Relaxed crystal structures

Li2GaAlO4 (Pc), relaxed in r2SCAN+rVV10:
{"group": "Pn", "cell": {"a": 6.279, "b": 5.312, "c": 4.93, "beta": 89.89}, "sites": [["Ga", "2a", 0.126, 0.8323, 0], ["Al", "2a", 0.3736, 0.331, 0.001], ["Li", "2a", 0.1233, 0.1704, 0.4953], ["Li", "2a", 0.3749, 0.6657, 0.4948], ["O", "2a", 0.1445, 0.164, 0.8952], ["O", "2a", 0.3618, 0.6476, 0.8953], ["O", "2a", 0.1054, 0.8161, 0.3746], ["O", "2a", 0.3858, 0.3172, 0.3587]]}

Li2ZnSiO4 (Pc), relaxed in r2SCAN+rVV10:
{"group": "Pn", "cell": {"a": 6.191, "b": 5.281, "c": 4.926, "beta": 89.75}, "sites": [["Zn", "2a", 0.126, 0.8313, 0.995], ["Si", "2a", 0.3727, 0.3282, -0.0008], ["Li", "2a", 0.1209, 0.1762, 0.4933], ["Li", "2a", 0.3728, 0.6596, 0.4922], ["O", "2a", 0.1548, 0.1848, 0.889], ["O", "2a", 0.3732, 0.6209, 0.8907], ["O", "2a", 0.091, 0.818, 0.3925], ["O", "2a", 0.3722, 0.3221, 0.3311]]}

Li2GaAlO4 (P21), relaxed in r2SCAN+rVV10:
{"group": "P2_1", "cell": {"a": 6.285, "b": 4.921, "c": 5.315, "beta": 90.14}, "sites": [["Ga", "2a", 0.1296, 0, 0.0827], ["Al", "2a", 0.377, -0.0009, 0.581], ["Li", "2a", 0.1263, 0.494, 0.4212], ["Li", "2a", 0.3784, 0.4945, 0.9148], ["O", "2a", 0.1459, 0.8962, 0.4149], ["O", "2a", 0.3635, 0.8941, 0.8975], ["O", "2a", 0.1159, 0.3761, 0.0688], ["O", "2a", 0.3968, 0.3568, 0.564]]}
